Relaxed structures from a DFT study of the reaction O-HfCl2(OH)* + H2O → O-HfCl(OH)2* + HCl (co-reactant's ligand exchange; following O-H* + HfCl4 → O-HfCl3* + HCl and then O-HfCl3* + H2O → O-HfCl2(OH)* + HCl; the grafted Hf is bonded to one O and one OH of the surface) on α-cristobalite SiO2(101) with 4.9 single silanols per nm²

They can include metastable forms and reference structures, such as a clean host or a free molecule. Learned potentials proposed many of the starting structures, and made any amorphous part.

A slab (Cl2H16HfO65Si32), relaxed in r2SCAN+rVV10 with the first 40 atoms held:
116
Lattice="12.8567 0 0 -2.0524 12.6918 0 0 0 25" pbc="T T F"
H 7.08 2.814 6
H 3.353 5.987 6
H -0.375 9.16 6
H 8.755 12.333 6
H 1.73 0.184 6.474
H 10.859 3.357 6.474
H 7.132 6.53 6.474
H 3.405 9.703 6.474
O 5.86 1.102 7.332
O 2.133 4.275 7.332
O 11.262 7.448 7.332
O 7.535 10.621 7.332
Si 6.589 2.542 7.355
Si 2.862 5.715 7.355
Si -0.866 8.888 7.355
Si 8.264 12.061 7.355
Si 2.254 0.295 7.843
O 9.267 0.518 7.774
Si 11.383 3.467 7.843
O 5.539 3.691 7.774
Si 7.656 6.64 7.843
O 1.812 6.864 7.774
Si 3.929 9.813 7.843
O 10.941 10.037 7.774
O 0 2.816 7.898
O 9.129 5.989 7.898
O 5.402 9.162 7.898
O 1.675 12.335 7.898
Si 5.232 0.017 8.345
O 2.383 1.84 8.29
Si 1.505 3.19 8.345
O 11.512 5.013 8.29
Si 10.634 6.363 8.345
O 7.785 8.186 8.29
Si 6.907 9.536 8.345
O 4.058 11.358 8.29
O 7.806 2.577 8.414
O 4.078 5.75 8.414
O 0.351 8.923 8.414
O 9.481 12.096 8.414
Si 1.645 8.062 8.845
Si 9.106 1.72 8.854
O 10.407 2.674 8.865
Si 5.378 4.894 8.854
O 6.681 5.847 8.863
O 2.951 9.016 8.866
Si 10.783 11.238 8.852
O -0.774 12.196 8.862
O 5.232 0.664 9.825
O 1.535 3.832 9.821
O 10.65 7.006 9.823
O 6.942 10.163 9.833
O 1.408 7.448 10.317
O 10.615 10.661 10.349
O 8.92 1.148 10.358
O 5.19 4.347 10.364
O 0.087 2.159 11.231
O 5.513 8.48 11.242
Si 4.579 0.416 11.277
Si 0.868 3.577 11.262
O 9.236 5.328 11.256
Si 10.005 6.756 11.277
Si 6.313 9.885 11.288
O 1.768 11.68 11.258
O -0.159 4.776 11.597
O 8.982 7.952 11.632
O 5.279 11.086 11.64
O 3.577 1.613 11.669
Si 1.929 7.638 11.834
Si 9.423 1.351 11.887
Si 5.674 4.539 11.899
Si -1.751 10.87 11.881
O 3.401 6.995 11.994
O 10.891 0.739 12.121
O 7.147 3.922 12.115
O -0.284 10.242 12.124
O 2.082 9.204 12.185
O -1.625 12.438 12.249
O 9.513 2.909 12.287
O 5.778 6.094 12.336
Si 4.909 7.455 12.342
O 5.784 0.423 12.366
Si 12.442 1.115 12.372
O 2.025 3.6 12.388
Si 8.691 4.297 12.385
O 11.181 6.779 12.385
O 7.458 9.906 12.421
Si 1.272 10.59 12.358
Si 5.048 12.263 12.707
O 8.374 0.546 12.841
Si 3.347 2.765 12.799
O 4.639 3.74 12.847
Si -0.376 5.894 12.751
O 0.913 6.873 12.831
Si 8.809 9.077 12.795
O 10.045 10.115 12.827
O 5.034 8.277 13.739
O -0.205 1.799 13.834
O 1.628 11.179 13.817
O 8.857 4.972 13.855
H 0.664 1.689 14.242
O 3.013 2.144 14.249
H 9.757 5.034 14.204
O -0.73 5.178 14.166
O 4.675 11.562 14.176
H -0.351 4.309 14.339
H 8.39 7.497 14.319
O 8.698 8.405 14.256
H 5.12 10.722 14.375
H 4.59 7.994 14.543
H 3.747 1.759 14.769
H 5.941 1.344 15.33
O 5.131 0.837 15.407
Hf 2.628 11.629 15.398
Cl 3.775 9.795 16.402
Cl 0.869 11.784 16.926

A slab (Cl2H16HfO65Si32), relaxed in r2SCAN+rVV10 with the first 40 atoms held:
116
Lattice="12.8567 0 0 -2.0524 12.6918 0 0 0 25" pbc="T T F"
H 7.08 2.814 6
H 3.353 5.987 6
H -0.375 9.16 6
H 8.755 12.333 6
H 1.73 0.184 6.474
H 10.859 3.357 6.474
H 7.132 6.53 6.474
H 3.405 9.703 6.474
O 5.86 1.102 7.332
O 2.133 4.275 7.332
O 11.262 7.448 7.332
O 7.535 10.621 7.332
Si 6.589 2.542 7.355
Si 2.862 5.715 7.355
Si -0.866 8.888 7.355
Si 8.264 12.061 7.355
Si 2.254 0.295 7.843
O 9.267 0.518 7.774
Si 11.383 3.467 7.843
O 5.539 3.691 7.774
Si 7.656 6.64 7.843
O 1.812 6.864 7.774
Si 3.929 9.813 7.843
O 10.941 10.037 7.774
O 0 2.816 7.898
O 9.129 5.989 7.898
O 5.402 9.162 7.898
O 1.675 12.335 7.898
Si 5.232 0.017 8.345
O 2.383 1.84 8.29
Si 1.505 3.19 8.345
O 11.512 5.013 8.29
Si 10.634 6.363 8.345
O 7.785 8.186 8.29
Si 6.907 9.536 8.345
O 4.058 11.358 8.29
O 7.806 2.577 8.414
O 4.078 5.75 8.414
O 0.351 8.923 8.414
O 9.481 12.096 8.414
Si 1.645 8.062 8.845
Si 9.106 1.719 8.854
O 10.407 2.674 8.865
Si 5.378 4.895 8.854
O 6.681 5.847 8.863
O 2.951 9.016 8.866
Si 10.783 11.238 8.852
O -0.774 12.196 8.862
O 5.233 0.663 9.826
O 1.535 3.832 9.821
O 10.649 7.005 9.823
O 6.942 10.163 9.833
O 1.409 7.449 10.318
O 10.614 10.66 10.349
O 8.921 1.146 10.358
O 5.189 4.348 10.364
O 0.085 2.159 11.229
O 5.514 8.477 11.239
Si 4.579 0.415 11.277
Si 0.867 3.576 11.262
O 9.236 5.328 11.258
Si 10.005 6.757 11.278
Si 6.312 9.884 11.287
O 1.767 11.679 11.258
O -0.158 4.776 11.598
O 8.982 7.953 11.633
O 5.278 11.084 11.639
O 3.578 1.612 11.668
Si 1.928 7.639 11.835
Si 9.422 1.349 11.887
Si 5.673 4.538 11.899
Si -1.751 10.871 11.88
O 3.401 6.997 11.997
O 10.892 0.737 12.123
O 7.146 3.921 12.114
O -0.285 10.24 12.121
O 2.082 9.205 12.188
O -1.623 12.439 12.246
O 9.512 2.907 12.285
O 5.777 6.093 12.337
Si 4.909 7.455 12.341
O 5.784 0.42 12.367
Si 12.442 1.115 12.371
O 2.025 3.597 12.388
Si 8.69 4.295 12.386
O 11.181 6.778 12.385
O 7.456 9.903 12.422
Si 1.27 10.59 12.358
Si 5.048 12.26 12.708
O 8.374 0.543 12.84
Si 3.347 2.763 12.798
O 4.638 3.74 12.846
Si -0.376 5.894 12.752
O 0.912 6.874 12.832
Si 8.81 9.078 12.795
O 10.044 10.118 12.826
O 5.039 8.279 13.737
O -0.202 1.798 13.833
O 1.622 11.182 13.817
O 8.854 4.966 13.857
H 0.669 1.692 14.237
O 3.013 2.141 14.248
H 9.754 5.041 14.202
O -0.73 5.178 14.167
O 4.677 11.554 14.174
H -0.355 4.308 14.339
H 8.357 7.519 14.331
O 8.708 8.41 14.259
H 5.119 10.71 14.364
H 4.578 8.012 14.537
H 3.747 1.751 14.767
O 5.127 0.825 15.411
H 5.934 1.341 15.381
Hf 2.628 11.617 15.399
Cl 3.771 9.773 16.388
Cl 0.878 11.757 16.938

A slab (Cl2H16HfO65Si32), relaxed in r2SCAN+rVV10 with the first 40 atoms held:
116
Lattice="12.8567 0 0 -2.0524 12.6918 0 0 0 25" pbc="T T F"
H 7.08 2.814 6
H 3.353 5.987 6
H -0.375 9.16 6
H 8.755 12.333 6
H 1.73 0.184 6.474
H 10.859 3.357 6.474
H 7.132 6.53 6.474
H 3.405 9.703 6.474
O 5.86 1.102 7.332
O 2.133 4.275 7.332
O 11.262 7.448 7.332
O 7.535 10.621 7.332
Si 6.589 2.542 7.355
Si 2.862 5.715 7.355
Si -0.866 8.888 7.355
Si 8.264 12.061 7.355
Si 2.254 0.294 7.843
O 9.266 0.518 7.774
Si 11.383 3.467 7.843
O 5.539 3.691 7.774
Si 7.656 6.64 7.843
O 1.812 6.864 7.774
Si 3.929 9.813 7.843
O 10.942 10.037 7.774
O 0 2.816 7.898
O 9.129 5.989 7.898
O 5.402 9.162 7.898
O 1.675 12.335 7.898
Si 5.232 0.017 8.345
O 2.383 1.84 8.29
Si 1.505 3.19 8.345
O 11.512 5.013 8.29
Si 10.634 6.363 8.345
O 7.785 8.186 8.29
Si 6.907 9.536 8.345
O 4.058 11.358 8.29
O 7.806 2.577 8.414
O 4.078 5.75 8.414
O 0.351 8.923 8.414
O 9.48 12.096 8.414
Si 1.649 8.062 8.848
Si 9.107 1.721 8.851
O 10.408 2.676 8.864
Si 5.376 4.892 8.852
O 6.679 5.847 8.863
O 2.95 9.022 8.865
Si 10.782 11.238 8.852
O -0.774 12.196 8.862
O 5.238 0.658 9.831
O 1.53 3.846 9.815
O 10.63 7.011 9.824
O 6.936 10.16 9.832
O 5.179 4.308 10.343
O 1.447 7.458 10.33
O 8.932 1.142 10.352
O 10.613 10.663 10.351
O 0.077 2.193 11.232
Si 4.568 0.44 11.28
Si 0.859 3.611 11.257
O 9.201 5.383 11.294
Si 9.986 6.799 11.289
O 5.452 8.54 11.289
Si 6.282 9.925 11.282
O 1.734 11.715 11.268
O -0.158 4.817 11.59
O 8.983 8.018 11.636
O 5.278 11.164 11.59
O 3.582 1.654 11.655
Si 9.437 1.383 11.874
Si 5.686 4.534 11.866
Si 1.947 7.664 11.854
Si -1.759 10.892 11.881
O 10.897 0.756 12.132
O 7.146 3.887 12.079
O 3.413 7.037 12.082
O -0.298 10.251 12.138
O 9.542 2.946 12.233
O 5.824 6.103 12.213
O 2.087 9.24 12.19
O -1.616 12.463 12.224
O 5.752 0.431 12.399
Si 12.447 1.138 12.369
O 2.02 3.634 12.378
Si 8.674 4.304 12.388
O 11.174 6.817 12.384
Si 4.948 7.446 12.386
O 7.425 9.96 12.42
Si 1.255 10.612 12.357
Si -0.382 5.933 12.748
Si 5.057 12.319 12.684
O 8.375 0.601 12.831
Si 3.349 2.809 12.78
O 4.634 3.785 12.841
O 0.903 6.917 12.835
Si 8.781 9.139 12.798
O 10.032 10.16 12.84
O -0.186 1.807 13.835
O 1.615 11.205 13.823
O 8.786 4.91 13.883
O 5.232 8.006 13.872
O 4.736 11.557 14.14
H 0.705 1.745 14.205
O 2.984 2.173 14.224
H 9.664 5.105 14.232
O -0.721 5.215 14.164
H -0.367 4.334 14.323
O 8.649 8.497 14.272
H 7.888 7.935 14.442
H 4.617 8.548 14.404
H 5.362 10.871 14.413
H 3.687 1.837 14.799
Hf 2.771 11.285 15.353
O 3.843 9.627 15.585
Cl 5.305 0.84 16.007
H 3.625 9.023 16.302
Cl 1.303 10.752 17.09

A slab (Cl2H18HfO66Si32), relaxed in r2SCAN+rVV10 with the first 40 atoms held:
119
Lattice="12.8567 0 0 -2.0524 12.6918 0 0 0 25" pbc="T T F"
H 7.08 2.814 6
H 3.353 5.987 6
H -0.375 9.16 6
H 8.755 12.333 6
H 1.73 0.184 6.474
H 10.859 3.357 6.474
H 7.132 6.53 6.474
H 3.405 9.703 6.474
O 5.86 1.102 7.332
O 2.133 4.275 7.332
O 11.262 7.448 7.332
O 7.535 10.621 7.332
Si 6.589 2.542 7.355
Si 2.862 5.715 7.355
Si -0.866 8.888 7.355
Si 8.264 12.061 7.355
Si 2.254 0.294 7.843
O 9.266 0.518 7.774
Si 11.383 3.467 7.843
O 5.539 3.691 7.774
Si 7.656 6.64 7.843
O 1.812 6.864 7.774
Si 3.929 9.813 7.843
O 10.942 10.037 7.774
O 0 2.816 7.898
O 9.129 5.989 7.898
O 5.402 9.162 7.898
O 1.675 12.335 7.898
Si 5.232 0.017 8.345
O 2.383 1.84 8.29
Si 1.505 3.19 8.345
O 11.512 5.013 8.29
Si 10.634 6.363 8.345
O 7.785 8.186 8.29
Si 6.907 9.536 8.345
O 4.058 11.358 8.29
O 7.806 2.577 8.414
O 4.078 5.75 8.414
O 0.351 8.923 8.414
O 9.48 12.096 8.414
Si 1.646 8.062 8.846
Si 9.107 1.721 8.854
O 10.408 2.676 8.864
Si 5.377 4.892 8.853
O 6.679 5.849 8.863
O 2.951 9.017 8.866
Si 10.783 11.239 8.852
O -0.774 12.196 8.863
O 5.246 0.658 9.832
O 1.536 3.846 9.813
O 10.64 7.017 9.822
O 6.92 10.151 9.834
O 5.191 4.31 10.348
O 1.412 7.46 10.324
O 8.935 1.158 10.362
O 10.619 10.664 10.353
O 0.098 2.163 11.216
O 9.218 5.344 11.24
O 1.767 11.684 11.25
Si 4.589 0.418 11.285
Si 0.869 3.587 11.252
Si 10 6.761 11.278
O 5.47 8.541 11.347
Si 6.284 9.933 11.296
O -0.163 4.78 11.589
O 5.287 11.167 11.612
O 3.587 1.62 11.666
O 8.979 7.955 11.663
Si 1.938 7.64 11.841
Si 9.436 1.376 11.89
Si 5.686 4.529 11.876
Si -1.739 10.882 11.881
O 3.407 7.002 12.004
O 10.903 0.757 12.133
O 7.155 3.901 12.099
O -0.276 10.25 12.133
O 5.817 6.095 12.239
O 2.09 9.208 12.208
O -1.619 12.448 12.25
O 9.544 2.938 12.273
O 5.762 0.412 12.41
Si 12.454 1.131 12.368
O 2.031 3.616 12.369
Si 8.689 4.305 12.374
O 11.175 6.777 12.386
Si 4.918 7.426 12.398
O 7.476 9.987 12.387
Si 1.282 10.598 12.354
Si -0.376 5.895 12.747
Si 5.065 12.3 12.738
O 8.383 0.594 12.847
Si 3.355 2.784 12.782
O 4.641 3.759 12.84
O 0.907 6.88 12.83
Si 8.794 9.125 12.766
O 10.062 10.117 12.833
O -0.172 1.827 13.823
O 8.859 5.002 13.835
O 1.651 11.211 13.807
O 5.09 7.933 13.916
H 0.72 1.764 14.192
O 2.972 2.164 14.227
H 9.751 5.005 14.206
O -0.719 5.171 14.162
O 4.779 11.546 14.18
H -0.374 4.282 14.304
H 8.391 7.567 14.333
O 8.538 8.516 14.256
H 4.474 8.528 14.384
H 5.573 11.001 14.619
H 3.669 1.828 14.812
H 7.133 9.637 14.988
Hf 2.851 11.344 15.303
O 6.482 10.217 15.425
O 3.773 9.596 15.65
H 5.827 9.621 15.817
Cl 5.34 0.923 15.948
H 3.344 9.026 16.297
Cl 1.358 10.91 17.07

A slab (Cl2H18HfO66Si32), relaxed in r2SCAN+rVV10 with the first 40 atoms held:
119
Lattice="12.8567 0 0 -2.0524 12.6918 0 0 0 25" pbc="T T F"
H 7.08 2.814 6
H 3.353 5.987 6
H -0.375 9.16 6
H 8.755 12.333 6
H 1.73 0.184 6.474
H 10.859 3.357 6.474
H 7.132 6.53 6.474
H 3.405 9.703 6.474
O 5.86 1.102 7.332
O 2.133 4.275 7.332
O 11.262 7.448 7.332
O 7.535 10.621 7.332
Si 6.589 2.542 7.355
Si 2.862 5.715 7.355
Si -0.866 8.888 7.355
Si 8.264 12.061 7.355
Si 2.254 0.294 7.843
O 9.266 0.518 7.774
Si 11.383 3.467 7.843
O 5.539 3.691 7.774
Si 7.656 6.64 7.843
O 1.812 6.864 7.774
Si 3.929 9.813 7.843
O 10.942 10.037 7.774
O 0 2.816 7.898
O 9.129 5.989 7.898
O 5.402 9.162 7.898
O 1.675 12.335 7.898
Si 5.232 0.017 8.345
O 2.383 1.84 8.29
Si 1.505 3.19 8.345
O 11.512 5.013 8.29
Si 10.634 6.363 8.345
O 7.785 8.186 8.29
Si 6.907 9.536 8.345
O 4.058 11.358 8.29
O 7.806 2.577 8.414
O 4.078 5.75 8.414
O 0.351 8.923 8.414
O 9.48 12.096 8.414
Si 9.108 1.722 8.845
Si 10.773 11.237 8.849
O 10.409 2.677 8.864
Si 5.379 4.893 8.852
O 6.679 5.851 8.863
Si 1.648 8.063 8.851
O 2.952 9.018 8.866
O -0.773 12.184 8.868
O 5.252 0.636 9.84
O 1.545 3.806 9.834
O 10.695 7.02 9.814
O 6.91 10.162 9.837
O 8.927 1.149 10.341
O 1.445 7.473 10.342
O 10.501 10.663 10.332
O 5.214 4.318 10.352
O 9.288 5.295 11.177
Si 4.64 0.378 11.312
O 0.196 2.084 11.289
Si 0.939 3.521 11.3
Si 10.048 6.721 11.253
O 5.529 8.493 11.318
Si 6.323 9.903 11.315
O 1.832 11.638 11.29
O 9 7.89 11.615
O 3.626 1.566 11.706
O -0.113 4.698 11.651
O 5.317 11.097 11.729
Si 9.492 1.355 11.844
O -0.297 10.124 11.847
Si 11.087 10.782 11.833
Si 5.743 4.507 11.871
Si 1.957 7.638 11.867
O 10.946 0.691 12.02
O 3.435 7.017 12.046
O 7.225 3.899 12.069
O 9.631 2.914 12.238
Si 8.769 4.275 12.327
O 5.843 6.069 12.276
O 2.075 9.195 12.288
Si 1.191 10.55 12.304
O -1.612 12.323 12.294
O 5.835 0.403 12.409
Si 12.486 1.026 12.384
O 2.117 3.577 12.403
O 11.209 6.722 12.378
Si 4.958 7.414 12.384
O 7.522 9.914 12.396
O 8.44 0.621 12.824
Si 3.437 2.738 12.82
O 4.732 3.709 12.839
Si -0.342 5.849 12.764
O 0.939 6.837 12.837
Si 8.81 9.012 12.768
O 10.111 9.972 12.838
Si 5.137 12.301 12.783
O 8.97 4.985 13.784
O 1.18 11.17 13.786
O -0.217 1.691 13.856
O 5.011 8.036 13.893
H 9.863 4.927 14.151
O -0.707 5.172 14.199
O 8.475 8.291 14.186
O 3.142 2.15 14.292
H 8.725 7.363 14.269
H 5.89 8.175 14.268
O 4.993 11.645 14.277
H -0.287 4.33 14.408
H 0.38 1.262 14.484
H 3.847 1.81 14.853
H 3.992 10.45 14.877
H 4.805 12.27 14.994
H 3.285 9.08 15.197
O 3.269 10.024 15.4
Hf 1.38 11.193 15.694
Cl -0.606 12.406 16.208
Cl 4.989 0.233 16.393
O 0.896 9.557 16.572
H 0.1 9.186 16.952

A slab (Cl2H18HfO66Si32), relaxed in r2SCAN+rVV10 with the first 40 atoms held:
119
Lattice="12.8567 0 0 -2.0524 12.6918 0 0 0 25" pbc="T T F"
H 7.08 2.814 6
H 3.353 5.987 6
H -0.375 9.16 6
H 8.755 12.333 6
H 1.73 0.184 6.474
H 10.859 3.357 6.474
H 7.132 6.53 6.474
H 3.405 9.703 6.474
O 5.86 1.102 7.332
O 2.133 4.275 7.332
O 11.262 7.448 7.332
O 7.535 10.621 7.332
Si 6.589 2.542 7.355
Si 2.862 5.715 7.355
Si -0.866 8.888 7.355
Si 8.264 12.061 7.355
Si 2.254 0.294 7.843
O 9.266 0.518 7.774
Si 11.383 3.467 7.843
O 5.539 3.691 7.774
Si 7.656 6.64 7.843
O 1.812 6.864 7.774
Si 3.929 9.813 7.843
O 10.942 10.037 7.774
O 0 2.816 7.898
O 9.129 5.989 7.898
O 5.402 9.162 7.898
O 1.675 12.335 7.898
Si 5.232 0.017 8.345
O 2.383 1.84 8.29
Si 1.505 3.19 8.345
O 11.512 5.013 8.29
Si 10.634 6.363 8.345
O 7.785 8.186 8.29
Si 6.907 9.536 8.345
O 4.058 11.358 8.29
O 7.806 2.577 8.414
O 4.078 5.75 8.414
O 0.351 8.923 8.414
O 9.48 12.096 8.414
Si 9.111 1.723 8.845
Si 10.772 11.236 8.849
O 10.409 2.68 8.862
Si 5.378 4.891 8.853
O 6.678 5.85 8.864
Si 1.649 8.063 8.851
O 2.953 9.019 8.867
O -0.773 12.183 8.867
O 5.255 0.637 9.838
O 1.551 3.829 9.824
O 10.689 7.018 9.815
O 6.891 10.164 9.838
O 8.957 1.145 10.342
O 5.2 4.304 10.349
O 1.458 7.465 10.341
O 10.495 10.662 10.33
O 0.213 2.088 11.245
O 9.237 5.332 11.184
Si 4.643 0.392 11.311
Si 0.936 3.536 11.283
Si 10.03 6.739 11.254
Si 6.316 9.93 11.326
O 1.827 11.658 11.307
O 5.523 8.516 11.355
O -0.125 4.704 11.641
O 9.008 7.929 11.614
O 3.619 1.582 11.681
Si 9.504 1.383 11.848
O -0.298 10.132 11.837
Si 11.089 10.795 11.828
O 5.319 11.126 11.755
Si 5.723 4.49 11.871
Si 1.957 7.652 11.868
O 10.961 0.737 12.072
O 7.204 3.881 12.068
O 3.432 7.032 12.085
O 9.634 2.95 12.212
Si 8.742 4.289 12.325
O 5.835 6.058 12.251
O 2.079 9.212 12.261
Si 1.184 10.562 12.309
O -1.599 12.342 12.262
O 5.835 0.439 12.406
Si 12.515 1.052 12.369
O 2.104 3.595 12.396
O 11.193 6.72 12.379
Si 4.966 7.406 12.394
O 7.527 9.953 12.39
O 8.444 0.658 12.817
Si 3.412 2.732 12.809
O 4.705 3.707 12.849
Si -0.351 5.856 12.753
O 0.927 6.853 12.833
Si 8.808 9.048 12.769
O 10.114 10 12.846
Si 5.138 12.343 12.8
O -0.143 1.724 13.836
O 8.93 4.984 13.789
O 1.171 11.154 13.805
O 5.073 7.978 13.926
H 9.808 4.902 14.183
O -0.677 5.193 14.204
O 8.43 8.329 14.177
H 0.722 1.609 14.251
O 3.045 2.109 14.256
H 8.781 7.445 14.333
H 5.971 8.078 14.273
O 4.995 11.75 14.314
H -0.299 4.327 14.391
H 3.651 1.532 14.742
H 4.522 12.335 14.942
H 3.84 8.972 15.025
H 4.277 10.474 15.016
H 1.053 7.759 15.209
O 1.2 8.676 15.432
O 3.632 9.836 15.423
Hf 1.564 10.535 15.587
Cl 2.792 12.65 16.185
Cl -0.221 11.125 17.005

A slab (Cl2H18HfO66Si32), relaxed in r2SCAN+rVV10 with the first 40 atoms held:
119
Lattice="12.8567 0 0 -2.0524 12.6918 0 0 0 25" pbc="T T F"
H 7.08 2.814 6
H 3.353 5.987 6
H -0.375 9.16 6
H 8.755 12.333 6
H 1.73 0.184 6.474
H 10.859 3.357 6.474
H 7.132 6.53 6.474
H 3.405 9.703 6.474
O 5.86 1.102 7.332
O 2.133 4.275 7.332
O 11.262 7.448 7.332
O 7.535 10.621 7.332
Si 6.589 2.542 7.355
Si 2.862 5.715 7.355
Si -0.866 8.888 7.355
Si 8.264 12.061 7.355
Si 2.254 0.294 7.843
O 9.266 0.518 7.774
Si 11.383 3.467 7.843
O 5.539 3.691 7.774
Si 7.656 6.64 7.843
O 1.812 6.864 7.774
Si 3.929 9.813 7.843
O 10.942 10.037 7.774
O 0 2.816 7.898
O 9.129 5.989 7.898
O 5.402 9.162 7.898
O 1.675 12.335 7.898
Si 5.232 0.017 8.345
O 2.383 1.84 8.29
Si 1.505 3.19 8.345
O 11.512 5.013 8.29
Si 10.634 6.363 8.345
O 7.785 8.186 8.29
Si 6.907 9.536 8.345
O 4.058 11.358 8.29
O 7.806 2.577 8.414
O 4.078 5.75 8.414
O 0.351 8.923 8.414
O 9.48 12.096 8.414
Si 1.65 8.063 8.848
Si 9.107 1.72 8.851
O 10.408 2.676 8.864
Si 5.376 4.891 8.852
O 6.679 5.847 8.864
O 2.951 9.022 8.864
Si 10.783 11.238 8.854
O -0.775 12.197 8.861
O 5.233 0.658 9.832
O 1.523 3.857 9.808
O 10.624 7.007 9.827
O 6.944 10.173 9.824
O 5.175 4.301 10.34
O 1.457 7.462 10.334
O 8.934 1.142 10.354
O 10.621 10.664 10.355
O 0.06 2.22 11.235
Si 0.846 3.636 11.248
Si 4.558 0.452 11.282
O 9.19 5.397 11.317
Si 9.979 6.812 11.294
O 5.46 8.543 11.259
Si 6.275 9.936 11.265
O 1.704 11.74 11.276
O -0.167 4.848 11.575
O 8.981 8.037 11.634
O 5.263 11.17 11.562
O 3.586 1.679 11.651
Si 9.427 1.385 11.879
Si 5.674 4.537 11.864
Si 1.949 7.692 11.858
Si -1.764 10.908 11.888
O 7.132 3.89 12.09
O 3.416 7.073 12.107
O 10.89 0.772 12.153
O 9.523 2.949 12.237
O 5.82 6.109 12.189
O 2.071 9.27 12.18
O -0.308 10.274 12.178
O -1.627 12.484 12.212
O 5.743 0.424 12.4
Si 12.442 1.16 12.371
O 2.013 3.67 12.36
Si 8.659 4.309 12.399
O 11.168 6.837 12.389
Si 4.964 7.462 12.373
O 7.414 9.985 12.409
Si 1.247 10.643 12.382
Si -0.383 5.956 12.742
Si 5.046 12.31 12.672
O 8.366 0.589 12.829
Si 3.329 2.831 12.773
O 4.617 3.805 12.847
O 0.9 6.943 12.837
Si 8.767 9.162 12.791
O 10.016 10.182 12.844
O -0.171 1.824 13.837
O 5.28 8.044 13.845
O 1.631 11.236 13.84
O 8.771 4.9 13.901
O 4.753 11.515 14.124
H 0.738 1.795 14.17
O 2.916 2.2 14.205
H 9.647 5.131 14.23
O -0.707 5.227 14.158
H -0.374 4.334 14.291
O 8.605 8.519 14.264
H 7.802 8.008 14.416
H 4.583 8.508 14.37
H 5.463 10.926 14.416
H 3.595 1.782 14.76
O 3.48 9.321 15.287
Hf 2.82 11.214 15.367
H 2.881 8.629 15.585
Cl 5.218 0.904 15.864
O 4.578 11.188 16.919
Cl 1.287 10.773 17.099
H 4.599 10.415 17.493
H 4.629 11.979 17.469

A slab (Cl2H16HfO65Si32), relaxed in r2SCAN+rVV10 with the first 40 atoms held:
116
Lattice="12.8567 0 0 -2.0524 12.6918 0 0 0 25" pbc="T T F"
H 7.08 2.814 6
H 3.353 5.987 6
H -0.375 9.16 6
H 8.755 12.333 6
H 1.73 0.184 6.474
H 10.859 3.357 6.474
H 7.132 6.53 6.474
H 3.405 9.703 6.474
O 5.86 1.102 7.332
O 2.133 4.275 7.332
O 11.262 7.448 7.332
O 7.535 10.621 7.332
Si 6.589 2.542 7.355
Si 2.862 5.715 7.355
Si -0.866 8.888 7.355
Si 8.264 12.061 7.355
Si 2.254 0.294 7.843
O 9.266 0.518 7.774
Si 11.383 3.467 7.843
O 5.539 3.691 7.774
Si 7.656 6.64 7.843
O 1.812 6.864 7.774
Si 3.929 9.813 7.843
O 10.942 10.037 7.774
O 0 2.816 7.898
O 9.129 5.989 7.898
O 5.402 9.162 7.898
O 1.675 12.335 7.898
Si 5.232 0.017 8.345
O 2.383 1.84 8.29
Si 1.505 3.19 8.345
O 11.512 5.013 8.29
Si 10.634 6.363 8.345
O 7.785 8.186 8.29
Si 6.907 9.536 8.345
O 4.058 11.358 8.29
O 7.806 2.577 8.414
O 4.078 5.75 8.414
O 0.351 8.923 8.414
O 9.48 12.096 8.414
Si 1.647 8.063 8.847
Si 9.106 1.719 8.854
O 10.408 2.673 8.865
Si 5.377 4.894 8.855
O 6.681 5.846 8.863
O 2.951 9.019 8.866
Si 10.781 11.239 8.851
O -0.774 12.195 8.862
O 5.239 0.652 9.835
O 1.532 3.837 9.819
O 10.636 7.002 9.826
O 6.959 10.163 9.828
O 1.426 7.462 10.328
O 10.603 10.664 10.347
O 8.919 1.144 10.356
O 5.18 4.344 10.361
O 0.07 2.171 11.222
O 5.495 8.478 11.214
O 1.726 11.693 11.248
Si 4.572 0.412 11.282
Si 0.857 3.587 11.257
O 9.228 5.337 11.282
Si 9.993 6.766 11.286
Si 6.298 9.881 11.266
O -0.16 4.791 11.593
O 8.976 7.971 11.637
O 5.268 11.096 11.579
O 3.593 1.627 11.671
Si 9.412 1.349 11.887
Si 5.671 4.551 11.894
Si 1.929 7.658 11.851
Si 11.083 10.882 11.879
O 10.883 0.741 12.127
O 7.135 3.915 12.103
O 3.402 7.035 12.051
O -0.313 10.238 12.126
O 2.067 9.23 12.205
O -1.631 12.45 12.239
O 9.499 2.906 12.283
O 5.79 6.108 12.304
O 5.755 0.371 12.4
Si 12.432 1.126 12.365
O 2.015 3.599 12.381
Si 8.673 4.293 12.398
O 11.177 6.794 12.385
Si 4.925 7.472 12.36
O 7.424 9.907 12.421
Si 1.236 10.607 12.35
Si 5.05 12.24 12.686
O 8.365 0.527 12.828
Si 3.348 2.783 12.79
O 4.623 3.772 12.848
Si -0.382 5.907 12.751
O 0.902 6.892 12.836
Si 8.787 9.097 12.797
O 10.017 10.14 12.828
O -0.207 1.812 13.826
O 5.15 8.22 13.776
O 1.581 11.223 13.808
O 8.814 4.944 13.876
O 4.722 11.426 14.116
H 0.676 1.729 14.213
O 2.988 2.156 14.238
H 9.704 5.074 14.225
O -0.723 5.185 14.166
H 5.23 10.608 14.244
H -0.389 4.292 14.307
O 8.699 8.449 14.27
H 8.111 7.7 14.402
H 4.458 8.495 14.408
H 3.7 1.828 14.807
Hf 2.75 11.301 15.329
O 3.648 9.55 15.597
Cl 5.425 0.856 15.883
H 3.344 8.987 16.316
Cl 1.256 10.968 17.096
